Relaxed point defects in Ba2FeUO6 (Fm-3m)

Each is one defect in a periodic cell, named by the atoms that it adds and removes. Nearby atoms may have rearranged, and its site needn't be the most stable one. Unless it was free, the lattice is the bulk crystal's, which may come from another functional.

One interstitial Si atom (Ba16Fe8O48SiU8, net moment 44 μB), relaxed in r2SCAN+U with the lattice free:
81
Lattice="-0.1257 -8.495 -8.5533 -8.4269 8.3763 -0.0071 0.0182 8.4015 -8.46" pbc="T T T"
Fe -4.312 4.098 -16.997
O -4.161 4.295 -14.953
Ba -2.188 2.038 -14.887
Ba -6.382 6.204 -14.89
O -8.408 8.415 -14.898
O -4.374 1.943 -13.042
O -6.509 4.022 -12.963
Fe -4.326 -0.104 -12.787
U -4.362 4.043 -12.818
O -8.431 6.179 -12.787
O -2.094 0.003 -12.747
U -8.411 8.369 -12.706
O -2.279 4.05 -12.562
O -6.295 8.385 -12.647
O -8.39 10.5 -12.626
O -4.345 6.109 -12.52
Ba -6.663 1.711 -10.885
Ba -2.08 6.272 -10.804
Ba -2.065 1.988 -10.66
O -8.36 4.122 -10.703
Ba -6.428 6.309 -10.664
Ba -2.178 -2.124 -10.62
O -4.277 0.139 -10.583
O -4.132 8.656 -10.552
Ba -6.316 10.499 -10.593
O -0.07 -0.086 -10.536
O -4.673 3.615 -10.511
O -8.223 12.679 -10.524
O -4.28 6.253 -8.999
Si -4.867 3.521 -8.939
O -2.12 4.079 -8.827
O -0.124 -6.446 -8.688
O -2.277 -4.291 -8.688
O -4.314 -2.273 -8.723
O -6.504 -0.124 -8.663
U -0.146 -4.307 -8.584
U -4.334 -0.136 -8.546
O -2.146 -0.021 -8.478
O -8.473 6.226 -8.495
Fe -8.454 8.351 -8.51
O -6.393 8.353 -8.547
U -4.197 8.432 -8.493
Fe 0.012 8.392 -8.456
O -8.419 10.419 -8.538
O -6.267 4.038 -8.379
O -2.018 8.393 -8.36
U -8.367 12.588 -8.449
O -4.389 2.166 -8.251
O -6.235 12.602 -8.277
O -8.424 14.737 -8.33
O -4.189 10.57 -8.233
Fe -3.437 5.008 -8.01
O -0.197 -4.386 -6.516
O -4.392 -0.247 -6.488
O -8.455 8.381 -6.488
Ba -2.194 -2.191 -6.43
Ba -2.127 2.025 -6.367
O -4.252 8.095 -6.441
Ba -6.34 10.417 -6.385
O -0.188 4.162 -6.301
O -3.942 4.567 -6.34
Ba -6.412 6.279 -6.345
Ba -6.414 2.035 -6.212
Ba -1.86 6.585 -6.042
O -4.168 2.169 -4.48
O -0.128 -2.201 -4.411
O -2.217 -0.09 -4.387
O -6.258 4.245 -4.418
U -0.1 -0.065 -4.319
Fe -4.264 -0.032 -4.271
Fe -8.462 4.139 -4.273
O -6.421 8.3 -4.272
O -0.08 2.123 -4.228
U -4.159 4.249 -4.164
Fe 0.01 4.2 -4.236
O -1.991 4.285 -4.024
O -4.136 6.364 -3.948
O -0.111 -0.122 -2.123
Ba -2.132 2.096 -2.128
Ba -6.325 6.259 -2.132
O -4.347 4.006 -2.016
